Relaxed surfaces of Ta3HfC4 (Pm-3m)

Miller indices refer to the conventional cell with roughly a = 4.5 Å. A slab's termination, or an adsorbate's site, needn't be the most stable one. Unless it was free, the lattice is the bulk crystal's, which may come from another functional.

A (100) slab (12 C, 3 Hf and 9 Ta atoms), relaxed in r2SCAN with the first 8 atoms held:
24
Lattice="4.5003 0 0 0 4.5003 0 0 0 26.2507" pbc="T T F"
Hf 0 0 12
C 2.25 0 12
C 0 2.25 12
Ta 2.25 2.25 12
C 0 0 14.25
Ta 2.25 0 14.25
Ta 0 2.25 14.25
C 2.25 2.25 14.25
Hf 0 0 7.523
C 2.25 0 7.489
C 0 2.25 7.489
Ta 2.25 2.25 7.68
C 0 0 9.717
Ta 2.25 0 9.784
Ta 0 2.25 9.784
C 2.25 2.25 9.757
Hf 0 0 16.458
C 2.25 0 16.517
C 0 2.25 16.517
Ta 2.25 2.25 16.474
Ta 2.25 0 18.601
Ta 0 2.25 18.601
C 0 0 18.792
C 2.25 2.25 18.79

A (100) slab (8 C, 2 Hf and 6 Ta atoms), relaxed in RPBE with the first 8 atoms held:
16
Lattice="4.5343 0 0 0 4.5343 0 0 0 21.8015" pbc="T T F"
C 2.267 0 6.227
C 0 2.267 6.227
Hf 0 0 6.295
Ta 2.267 2.267 6.414
C 0 0 8.517
Ta 2.267 0 8.517
Ta 0 2.267 8.517
C 2.267 2.267 8.517
Hf 0 0 10.735
Ta 2.267 2.267 10.701
C 2.267 0 10.816
C 0 2.267 10.816
Ta 2.267 0 12.894
Ta 0 2.267 12.894
C 0 0 13.117
C 2.267 2.267 13.064

A (100) slab with N added as an adsorbate (16 C, 4 Hf, 1 N and 12 Ta atoms), relaxed in RPBE with the first 16 atoms held:
33
Lattice="4.5343 4.5343 0 -4.5343 4.5343 0 0 0 21.8015" pbc="T T F"
C 0 2.267 6.227
C -2.267 4.534 6.227
C 2.267 4.534 6.227
C 0 6.801 6.227
Hf 0 0 6.295
Hf 0 4.534 6.295
Ta -2.267 2.267 6.414
Ta 2.267 2.267 6.414
C 0 0 8.517
C -2.267 2.267 8.517
Ta 0 2.267 8.517
C 2.267 2.267 8.517
Ta -2.267 4.534 8.517
C 0 4.534 8.517
Ta 2.267 4.534 8.517
Ta 0 6.801 8.517
Hf -0.013 0.013 10.735
Ta -2.251 2.251 10.729
Ta 2.25 2.284 10.699
Hf 0.004 4.53 10.724
C 0.008 2.274 10.805
C -2.27 4.538 10.795
C 2.261 4.526 10.805
C -0.004 6.805 10.795
Ta -2.217 4.515 12.874
Ta 0.02 6.751 12.874
C -2.316 2.316 12.962
Ta 0.017 2.308 12.957
Ta 2.226 4.517 12.957
C 2.267 2.267 13.112
C 0.017 4.517 13.12
C -4.448 4.448 13.393
N -0.68 0.68 14.205

A (100) slab with N added as an adsorbate (16 C, 4 Hf, 1 N and 12 Ta atoms), relaxed in RPBE with the first 16 atoms held:
33
Lattice="4.5343 4.5343 0 -4.5343 4.5343 0 0 0 21.8015" pbc="T T F"
C 0 0 6.16
C -2.267 2.267 6.227
C 2.267 2.267 6.227
C 0 4.534 6.16
Ta 0 2.267 6.402
Ta -2.267 4.534 6.402
Ta 2.267 4.534 6.402
Ta 0 6.801 6.402
Hf 0 0 8.517
Ta -2.267 2.267 8.517
C 0 2.267 8.517
Ta 2.267 2.267 8.517
C -2.267 4.534 8.517
Hf 0 4.534 8.517
C 2.267 4.534 8.517
C 0 6.801 8.517
Ta 2.275 4.509 10.718
Ta -2.257 4.56 10.718
Ta -0.008 6.801 10.689
Ta 0.027 2.268 10.818
C 0.002 4.54 10.816
C -2.256 6.801 10.804
C 2.259 6.802 10.777
C 0.003 9.063 10.816
Ta 2.154 6.8 12.821
Hf 0.001 0.007 13.046
C -0.061 2.267 12.96
C -2.273 4.504 13.023
C 2.263 4.568 13.019
Ta -2.249 6.802 12.952
Hf 0.001 4.523 13.05
C -0.045 6.802 13.077
N 0.512 2.298 14.214
